Relaxed structures: P4mm BaTiO3(110) on R32 Ga7Te10(01-12)

6 cells of BaTiO3(110) on 1 of Ga7Te10(01-12), with [1-12] along [01-1-1]; the film is strained by +4.7% and +3.1% in the plane and −0.7% along its normal. The learned potential PET-MAD placed the film on the substrate, for up to three pairs of terminations. DFT then relaxed up to 6 Å on each side of the interface, with the rest of the substrate held and the rest of the film rigid, and the same atoms of each slab alone.

The interface (42 Ba, 56 Ga, 126 O, 80 Te and 42 Ti atoms), relaxed in r2SCAN+rVV10:
346
Lattice="10.2237 0 0 0 14.3833 0 0 0 64" pbc="T T F"
Te 0.302 5.993 7.629
Ga 4.647 3.674 8.523
Te 7.864 12.611 8.459
Ga 9.065 10.288 8.739
Te 8.714 2.454 8.87
Te 7.324 8.446 8.851
Te 1.292 10.125 9.126
Te 4.728 0.679 9.231
Ga 9.472 0.109 9.314
Ga 1.19 7.513 9.382
Te 3.774 7.214 9.969
Te 2.015 3.575 10.1
Ga 6.684 1.876 10.447
Te 4.523 11.44 10.6
Te 1.132 13.74 10.907
Ga 6.935 12.198 11.002
Ga 2.994 1.349 11.09
Te 6.25 4.316 11.273
Ga 8.119 8.37 11.313
Ga 3.726 4.992 11.442
Te 10.017 6.6 11.575
Ga 4.259 9.128 11.728
Te 8.829 10.8 12.253
Te 7.218 0.077 12.378
Ga 9.834 0.29 12.918
Te 9.843 2.925 12.969
Te 6.194 7.913 13.085
Te 2.182 9.566 13.363
Te 3.702 1.228 13.594
Ga 1.039 7.192 13.831
Te 3.054 5.436 13.989
Ga 1.985 3.023 14.222
Ga 7.157 10.139 14.213
Te 5.43 11.927 14.835
Te 0.318 13.109 14.835
Ga 8.876 3.023 15.447
Ga 3.703 10.139 15.456
Te 7.806 5.436 15.68
Ga 9.821 7.192 15.838
Te 7.158 1.228 16.075
Te 8.678 9.566 16.306
Te 4.666 7.913 16.584
Te 1.009 2.889 16.703
Ga 1.062 0.242 16.787
Te 3.673 0 17.281
Te 2.024 10.773 17.432
Te 4.481 4.233 17.824
Ga 6.587 9.157 17.917
Te 0.924 6.572 18.079
Ga 6.927 4.984 18.162
Ga 2.798 8.413 18.424
Ga 7.956 1.222 18.51
Ga 3.827 12.176 18.773
Te 9.83 13.764 18.855
Ga 4.167 1.965 19.017
Te 6.273 11.425 19.111
Te 8.73 3.581 19.502
Te 7.081 7.192 19.654
Ga 9.692 7.434 20.148
Te 9.745 10.081 20.231
Te 6.088 0.721 20.351
Te 2.076 2.375 20.629
Te 3.596 8.42 20.859
Ga 0.933 0 21.097
Te 2.948 12.628 21.255
Ga 7.051 2.947 21.478
Ga 1.878 10.214 21.488
Te 5.324 4.735 22.1
Te 0.212 5.918 22.1
Ga 3.597 2.947 22.722
Ga 8.77 10.214 22.713
Te 7.7 12.628 22.946
Ga 9.715 0 23.104
Te 7.052 8.42 23.341
Te 8.572 2.375 23.572
Te 4.56 0.721 23.849
Te 0.903 10.081 23.969
Ga 0.956 7.434 24.053
Te 3.567 7.192 24.547
Te 1.918 3.581 24.698
Te 4.375 11.425 25.09
Ga 6.481 1.965 25.183
Te 0.818 13.764 25.345
Ga 6.821 12.176 25.428
Ga 2.692 1.222 25.69
Ga 7.85 8.413 25.776
Ga 3.721 4.984 26.039
Te 9.724 6.572 26.121
Ga 4.061 9.157 26.283
Te 6.167 4.233 26.377
Te 8.624 10.773 26.768
Te 6.975 0 26.919
Ga 9.586 0.242 27.414
Te 9.639 2.889 27.497
Te 5.982 7.913 27.617
Te 1.97 9.566 27.895
Te 3.49 1.228 28.125
Ga 0.827 7.192 28.363
Te 2.842 5.436 28.521
Ga 6.945 10.139 28.744
Ga 1.772 3.023 28.754
Te 5.218 11.927 29.366
Te 0.106 13.109 29.366
Ga 8.664 3.023 29.978
Ga 3.491 10.139 29.988
Te 7.594 5.436 30.212
Ga 9.609 7.192 30.37
Te 6.946 1.228 30.607
Te 8.466 9.566 30.838
Te 4.479 7.917 31.087
Te 0.775 2.923 31.233
Ga 0.784 0.274 31.299
Te 3.437 0.005 31.61
Te 1.782 10.807 31.902
Te 4.339 4.164 32.122
Ga 6.399 9.171 32.48
Ga 6.699 5.094 32.666
Te 0.583 6.591 32.833
Ga 2.469 8.376 32.773
Ga 7.665 1.296 33.096
Ga 3.696 12.221 33.083
Te 9.453 13.723 33.313
Ga 3.806 1.943 33.375
Te 6.107 11.508 33.591
Te 8.339 3.665 34.158
Te 6.887 7.243 34.278
Te 1.764 2.455 34.841
Te 5.713 0.873 34.964
Ga 9.457 7.602 35.042
Te 3.535 8.636 35.046
Te 9.535 10.226 35.017
Ga 0.73 0.172 35.29
Te 2.788 12.835 35.542
Ga 6.117 3.421 35.729
Ga 1.819 10.384 35.701
Te 4.137 5.066 35.956
O 9.768 6.94 36.766
O 10.099 0.195 36.95
O 7.039 3.356 37.339
O 5.592 8.184 37.397
O 1.991 10.273 37.553
O 1.962 3.012 37.666
Ba 9.702 3.048 38.199
Ba 6.573 5.844 38.335
Ba 3.088 0.818 38.356
Ba 3.186 7.898 38.362
Ti 2.981 4.117 38.484
O 1.473 5.673 38.527
Ti 10.17 6.675 38.54
Ba 9.773 10.303 38.542
Ba 6.46 12.958 38.491
O 7.777 1.01 38.583
O 4.558 3.071 38.627
O 4.629 10.584 38.59
O 1.399 12.839 38.627
Ti 10.175 13.928 38.649
Ti 6.457 2.227 38.737
O 7.962 8.35 38.695
Ti 6.299 9.095 38.676
Ti 2.976 11.369 38.715
O 9.048 5.622 39.531
O 8.964 12.893 39.595
O 0.554 8.077 39.709
O 5.413 0.808 39.807
O 0.518 0.933 39.753
O 7.238 10.74 39.798
O 3.903 12.909 39.803
O 4.051 5.73 39.861
O 7.171 3.303 40.019
O 5.524 8.137 40.071
O 2.229 10.502 40.106
O 2.191 3.322 40.167
O 9.708 3.318 41.223
Ti 4.826 6.626 41.249
O 9.695 10.531 41.222
Ti 4.766 13.909 41.204
Ba 8.185 0.799 41.294
O 2.918 0.892 41.274
Ti 1.441 1.966 41.296
Ba 4.697 3.195 41.336
Ba 1.395 5.551 41.307
O 6.456 5.737 41.278
Ba 8.176 7.963 41.286
O 2.917 8.064 41.293
Ti 1.435 9.062 41.334
Ti 8.125 11.49 41.265
O 6.369 12.965 41.251
Ti 8.187 4.306 41.381
Ba 4.768 10.418 41.362
Ba 1.379 12.795 41.391
O 0.45 0.914 42.618
O 3.903 5.672 42.635
O 9.017 5.667 42.635
O 0.442 8.081 42.599
O 7.283 10.523 42.602
O 3.865 12.877 42.608
O 5.601 0.931 42.681
O 7.333 3.333 42.691
O 5.604 8.106 42.748
O 2.146 10.412 42.74
O 9.012 12.909 42.654
O 2.153 3.243 42.766
Ba 3.045 0.769 44.078
O 8.066 0.931 44.078
Ti 6.453 1.849 44.078
Ba 9.861 3.166 44.078
O 4.658 3.329 44.078
Ti 3.045 4.247 44.078
Ba 6.453 5.564 44.078
O 1.25 5.726 44.078
Ti 9.861 6.644 44.078
Ba 3.045 7.961 44.078
O 8.066 8.123 44.078
Ti 6.453 9.041 44.078
Ba 9.861 10.358 44.078
O 4.658 10.52 44.078
Ti 3.045 11.438 44.078
Ba 6.453 12.755 44.078
O 1.25 12.917 44.078
Ti 9.861 13.835 44.078
O 0.494 0.926 45.498
O 5.606 0.926 45.451
O 2.199 3.324 45.451
O 7.31 3.323 45.498
O 3.902 5.72 45.498
O 9.014 5.721 45.451
O 0.494 8.117 45.498
O 5.606 8.118 45.451
O 2.199 10.515 45.451
O 7.31 10.515 45.498
O 3.902 12.912 45.498
O 9.014 12.912 45.451
Ba 8.157 0.769 46.869
O 2.954 0.931 46.868
Ti 1.341 1.849 46.869
Ba 4.749 3.166 46.869
O 9.77 3.329 46.868
Ti 8.157 4.247 46.869
Ba 1.341 5.564 46.869
O 6.362 5.726 46.868
Ti 4.749 6.644 46.869
Ba 8.157 7.961 46.869
O 2.954 8.123 46.868
Ti 1.341 9.041 46.869
Ba 4.749 10.358 46.869
O 9.77 10.52 46.868
Ti 8.157 11.438 46.869
Ba 1.341 12.755 46.869
O 6.362 12.917 46.868
Ti 4.749 13.835 46.869
O 0.495 0.926 48.242
O 7.311 3.324 48.242
O 3.903 5.721 48.242
O 0.495 8.118 48.242
O 7.311 10.515 48.242
O 3.903 12.912 48.242
O 5.606 0.926 48.288
O 2.198 3.323 48.288
O 9.014 5.72 48.288
O 5.606 8.117 48.288
O 2.198 10.515 48.288
O 9.014 12.912 48.288
Ba 3.045 0.769 49.66
O 8.066 0.931 49.659
Ti 6.453 1.849 49.659
Ba 9.861 3.166 49.66
O 4.658 3.329 49.659
Ti 3.045 4.247 49.659
Ba 6.453 5.564 49.66
O 1.25 5.726 49.659
Ti 9.861 6.644 49.659
Ba 3.045 7.961 49.66
O 8.066 8.123 49.659
Ti 6.453 9.041 49.659
Ba 9.861 10.358 49.66
O 4.658 10.52 49.659
Ti 3.045 11.438 49.659
Ba 6.453 12.755 49.66
O 1.25 12.917 49.659
Ti 9.861 13.835 49.659
O 5.606 0.926 51.032
O 2.199 3.324 51.032
O 9.014 5.721 51.032
O 5.606 8.118 51.032
O 2.199 10.515 51.032
O 9.014 12.912 51.032
O 0.494 0.926 51.079
O 7.31 3.323 51.079
O 3.902 5.72 51.079
O 0.494 8.117 51.079
O 7.31 10.515 51.079
O 3.902 12.912 51.079
Ba 8.172 0.785 52.41
Ba 4.764 3.183 52.41
Ba 1.356 5.58 52.41
Ba 8.172 7.977 52.41
Ba 4.764 10.374 52.41
Ba 1.356 12.771 52.41
O 2.931 0.911 52.484
Ti 1.356 1.848 52.488
O 9.747 3.308 52.484
Ti 8.172 4.245 52.488
O 6.339 5.705 52.484
Ti 4.764 6.642 52.488
O 2.931 8.102 52.484
Ti 1.356 9.039 52.488
O 9.747 10.499 52.484
Ti 8.172 11.436 52.488
O 6.339 12.897 52.484
Ti 4.764 13.834 52.488
O 5.603 0.917 53.709
O 2.195 3.314 53.709
O 9.011 5.712 53.709
O 5.603 8.109 53.709
O 2.195 10.506 53.709
O 9.011 12.903 53.709
O 0.535 1.018 53.95
O 7.351 3.415 53.95
O 3.943 5.812 53.95
O 0.535 8.21 53.95
O 7.351 10.607 53.95
O 3.943 13.004 53.95
Ti 6.372 1.754 55.127
Ti 2.964 4.151 55.127
Ti 9.78 6.548 55.127
Ti 6.372 8.946 55.127
Ti 2.964 11.343 55.127
Ti 9.78 13.74 55.127
O 8.103 0.98 55.174
O 4.695 3.377 55.174
O 1.288 5.774 55.174
O 8.103 8.171 55.174
O 4.695 10.568 55.174
O 1.288 12.966 55.174
Ba 3.083 0.813 55.338
Ba 9.899 3.21 55.338
Ba 6.491 5.607 55.338
Ba 3.083 8.004 55.338
Ba 9.899 10.401 55.338
Ba 6.491 12.799 55.338
O 5.555 0.844 56.356
O 2.147 3.241 56.356
O 8.963 5.639 56.356
O 5.555 8.036 56.356
O 2.147 10.433 56.356
O 8.963 12.83 56.356

The strained slab of P4mm BaTiO3(110) alone (42 Ba, 126 O and 42 Ti atoms), relaxed in r2SCAN+rVV10:
210
Lattice="10.2237 0 0 0 14.3833 0 0 0 33.6" pbc="T T F"
O 7.23 3.384 7.247
O 9.307 6.431 7.228
O 2.069 3.113 7.436
O 5.385 8.053 7.378
O 2.033 10.305 7.426
O 5.711 0.924 7.483
O 9.308 0.369 7.552
Ba 6.793 5.89 8
Ba 9.698 2.978 8.063
Ti 6.181 2.439 8.288
Ba 3.225 0.842 8.426
Ba 3.028 7.973 8.407
O 1.508 12.888 8.445
O 4.601 3.41 8.542
Ba 9.742 10.247 8.528
O 4.641 10.615 8.525
Ba 6.421 13.033 8.543
Ti 2.786 4.144 8.63
O 1.468 5.608 8.59
O 7.788 8.464 8.619
Ti 6.085 9.086 8.617
Ti 2.837 11.318 8.574
Ti 10.064 6.517 8.743
Ti 10.172 13.909 8.778
O 0.457 8.111 9.725
O 8.971 12.907 9.747
O 3.912 5.768 9.832
O 7.219 10.745 9.85
O 0.515 0.943 9.86
O 7.35 3.089 9.907
O 8.949 5.561 9.852
O 3.948 12.965 9.867
O 2.135 10.486 10.045
O 5.473 0.852 10.107
O 2.192 3.271 10.092
O 5.403 8.166 10.068
Ti 8.163 4.166 11.205
O 6.358 5.675 11.216
Ti 4.774 6.594 11.196
O 9.692 10.505 11.211
Ti 4.784 13.916 11.237
O 2.884 0.903 11.332
Ba 4.776 3.178 11.332
O 9.748 3.278 11.293
Ba 8.066 7.953 11.298
O 2.823 8.085 11.283
Ti 1.34 9.075 11.336
Ti 8.091 11.473 11.275
O 6.389 12.943 11.332
Ba 8.083 0.793 11.354
Ti 1.371 1.893 11.372
Ba 1.364 5.548 11.414
Ba 4.713 10.46 11.354
Ba 1.405 12.745 11.404
O 3.859 5.675 12.636
O 0.414 8.109 12.624
O 7.275 10.511 12.641
O 0.448 0.917 12.666
O 7.292 3.311 12.652
O 9.028 5.727 12.721
O 2.121 10.436 12.746
O 3.81 12.846 12.698
O 9.022 12.926 12.7
O 5.569 0.919 12.787
O 2.139 3.264 12.759
O 5.597 8.111 12.76
Ba 3.026 0.768 14.101
O 8.047 0.931 14.101
Ti 6.434 1.849 14.101
Ba 9.842 3.166 14.101
O 4.64 3.328 14.101
Ti 3.027 4.246 14.101
Ba 6.434 5.563 14.101
O 1.232 5.725 14.101
Ti 9.842 6.643 14.101
Ba 3.026 7.96 14.101
O 8.047 8.122 14.101
Ti 6.434 9.04 14.101
Ba 9.842 10.357 14.101
O 4.64 10.519 14.101
Ti 3.027 11.438 14.101
Ba 6.434 12.754 14.101
O 1.232 12.917 14.101
Ti 9.842 13.835 14.101
O 0.475 0.925 15.521
O 5.588 0.926 15.474
O 2.18 3.323 15.474
O 7.291 3.322 15.521
O 3.883 5.72 15.521
O 8.996 5.72 15.474
O 0.475 8.117 15.521
O 5.588 8.117 15.474
O 2.18 10.515 15.474
O 7.291 10.514 15.521
O 3.883 12.911 15.521
O 8.996 12.912 15.474
Ba 8.138 0.768 16.892
O 2.936 0.931 16.892
Ti 1.323 1.849 16.892
Ba 4.73 3.166 16.892
O 9.752 3.328 16.892
Ti 8.138 4.246 16.892
Ba 1.322 5.563 16.892
O 6.344 5.725 16.892
Ti 4.73 6.643 16.892
Ba 8.138 7.96 16.892
O 2.936 8.122 16.892
Ti 1.323 9.04 16.892
Ba 4.73 10.357 16.892
O 9.752 10.519 16.892
Ti 8.138 11.438 16.892
Ba 1.322 12.754 16.892
O 6.344 12.917 16.892
Ti 4.73 13.835 16.892
O 0.476 0.926 18.265
O 5.587 0.925 18.312
O 2.179 3.322 18.312
O 7.292 3.323 18.265
O 3.884 5.72 18.265
O 8.995 5.72 18.312
O 0.476 8.117 18.265
O 5.587 8.117 18.312
O 2.179 10.514 18.312
O 7.292 10.515 18.265
O 3.884 12.912 18.265
O 8.995 12.911 18.312
Ba 3.026 0.768 19.683
O 8.047 0.931 19.683
Ti 6.434 1.849 19.683
Ba 9.842 3.166 19.683
O 4.64 3.328 19.683
Ti 3.027 4.246 19.683
Ba 6.434 5.563 19.683
O 1.232 5.725 19.683
Ti 9.842 6.643 19.683
Ba 3.026 7.96 19.683
O 8.047 8.122 19.683
Ti 6.434 9.04 19.683
Ba 9.842 10.357 19.683
O 4.64 10.519 19.683
Ti 3.027 11.438 19.683
Ba 6.434 12.754 19.683
O 1.232 12.917 19.683
Ti 9.842 13.835 19.683
O 0.475 0.925 21.103
O 5.588 0.926 21.056
O 2.18 3.323 21.056
O 7.291 3.322 21.103
O 3.883 5.72 21.103
O 8.996 5.72 21.056
O 0.475 8.117 21.103
O 5.588 8.117 21.056
O 2.18 10.515 21.056
O 7.291 10.514 21.103
O 3.883 12.911 21.103
O 8.996 12.912 21.056
Ba 8.153 0.785 22.434
Ba 4.745 3.182 22.434
Ba 1.337 5.579 22.434
Ba 8.153 7.976 22.434
Ba 4.745 10.373 22.434
Ba 1.337 12.771 22.434
O 2.913 0.91 22.508
Ti 1.337 1.847 22.511
O 9.728 3.307 22.508
Ti 8.153 4.244 22.511
O 6.32 5.704 22.508
Ti 4.745 6.641 22.511
O 2.913 8.101 22.508
Ti 1.337 9.039 22.511
O 9.728 10.499 22.508
Ti 8.153 11.436 22.511
O 6.32 12.896 22.508
Ti 4.745 13.833 22.511
O 5.584 0.916 23.733
O 2.176 3.314 23.733
O 8.992 5.711 23.733
O 5.584 8.108 23.733
O 2.176 10.505 23.733
O 8.992 12.903 23.733
O 0.517 1.017 23.974
O 7.332 3.415 23.974
O 3.925 5.812 23.974
O 0.517 8.209 23.974
O 7.332 10.606 23.974
O 3.925 13.004 23.974
Ti 6.353 1.753 25.15
Ti 2.945 4.151 25.15
Ti 9.761 6.548 25.15
Ti 6.353 8.945 25.15
Ti 2.945 11.342 25.15
Ti 9.761 13.739 25.15
O 8.085 0.979 25.198
O 4.677 3.376 25.198
O 1.269 5.773 25.198
O 8.085 8.17 25.198
O 4.677 10.568 25.198
O 1.269 12.965 25.198
Ba 3.064 0.812 25.361
Ba 9.88 3.209 25.361
Ba 6.472 5.606 25.361
Ba 3.064 8.004 25.361
Ba 9.88 10.401 25.361
Ba 6.472 12.798 25.361
O 5.536 0.844 26.38
O 2.128 3.241 26.38
O 8.944 5.638 26.38
O 5.536 8.035 26.38
O 2.128 10.432 26.38
O 8.944 12.829 26.38
